Relaxed surfaces of ScGaTe3 (R3m)

Miller indices refer to the conventional cell with roughly a = 4.1 Å, c = 32.2 Å. A slab's termination, or an adsorbate's site, needn't be the most stable one. Unless it was free, the lattice is the bulk crystal's, which may come from another functional.

A (0001) slab (2 Ga, 2 Sc and 6 Te atoms), relaxed in r2SCAN+rVV10 with the first 4 atoms held:
10
Lattice="4.1638 0 0 -2.0819 3.606 0 0 0 32.23" pbc="T T F"
Ga 0 2.404 13.264
Te 0 0 14.442
Te 0 2.404 17.788
Sc 0 0 19.33
Te 0 0 7.453
Sc 2.082 1.202 8.98
Te 0 2.404 10.715
Te 2.082 1.202 21.052
Ga 2.082 1.202 23.598
Te 0 2.404 24.78

A (01-18) slab (12 Ga, 12 Sc and 36 Te atoms), relaxed in r2SCAN+rVV10 with the first 30 atoms held:
60
Lattice="8.3276 0 0 0 14.1186 0 0 0 30.7419" pbc="T T F"
Ga 0 0.365 12.731
Ga 4.164 0.365 12.731
Te 2.082 2.046 12.653
Te 6.246 2.046 12.653
Te 2.082 6.133 13.171
Te 6.246 6.133 13.171
Sc 0 8.081 13.341
Sc 4.164 8.081 13.341
Te 2.082 10.157 13.631
Te 6.246 10.157 13.631
Te 0 13.708 15.293
Te 4.164 13.708 15.293
Ga 2.082 12.027 15.371
Ga 6.246 12.027 15.371
Te 0 3.677 15.811
Te 4.164 3.677 15.811
Sc 2.082 5.625 15.982
Sc 6.246 5.625 15.982
Te 0 7.701 16.271
Te 4.164 7.701 16.271
Te 2.082 11.252 17.934
Te 6.246 11.252 17.934
Ga 0 9.571 18.011
Ga 4.164 9.571 18.011
Te 2.082 1.221 18.452
Te 6.246 1.221 18.452
Sc 0 3.169 18.622
Sc 4.164 3.169 18.622
Te 2.082 5.245 18.912
Te 6.246 5.245 18.912
Ga 0 3.038 7.086
Te 2.083 11.205 7.834
Te 6.245 11.205 7.834
Te 2.074 1.015 8.173
Te 6.254 1.015 8.173
Sc 4.164 13.088 8.335
Sc 0 13.086 8.387
Te 0 4.348 9.766
Te 4.164 4.43 9.886
Ga 2.139 2.85 10.071
Ga 6.188 2.85 10.071
Te 4.164 8.55 10.503
Te 0 8.554 10.502
Sc 2.085 10.461 10.65
Sc 6.242 10.461 10.65
Te 0 12.516 11.113
Te 4.164 12.54 11.08
Te 0 8.809 20.544
Te 4.164 8.829 20.546
Ga 2.093 7.142 20.673
Ga 6.234 7.142 20.673
Sc 1.912 0.849 21.186
Sc 6.416 0.849 21.186
Te 0 13.018 21.485
Te 0 2.89 21.704
Te 4.164 2.675 22.001
Ga 0 5.257 22.71
Te 4.164 14.061 22.663
Te 2.266 6.251 23.104
Te 6.061 6.251 23.104

A (0 1 -1 11) slab (6 Ga, 6 Sc and 18 Te atoms), relaxed in r2SCAN+rVV10 with the first 15 atoms held:
30
Lattice="4.1638 0 0 2.0819 16.7835 0 0 0 29.2928" pbc="T T F"
Te 2.082 11.101 11.892
Sc 4.164 12.998 12.367
Ga 2.082 2.634 12.771
Te 4.164 4.306 12.958
Te 2.082 15.003 12.979
Te 4.164 8.261 14.113
Sc 2.082 10.158 14.588
Ga 2.082 16.576 14.992
Te 2.082 1.466 15.18
Te 4.164 12.162 15.2
Te 2.082 5.42 16.334
Sc 4.164 7.317 16.809
Ga 4.164 13.736 17.213
Te 2.082 9.322 17.422
Te 2.082 15.408 17.401
Te 4.164 0.187 7.445
Sc 2.082 2.016 8.25
Te 4.164 3.997 8.408
Te 4.164 13.905 9.656
Sc 2.082 15.797 10.072
Ga 4.164 5.553 10.504
Te 2.082 7.082 10.676
Te 2.082 0.958 10.854
Sc 2.082 4.131 18.796
Te 4.164 2.355 19.236
Ga 2.082 11.016 19.384
Te 4.164 12.635 19.626
Te 4.164 5.793 19.983
Ga 4.164 8.323 20.218
Te 2.082 9.468 21.506
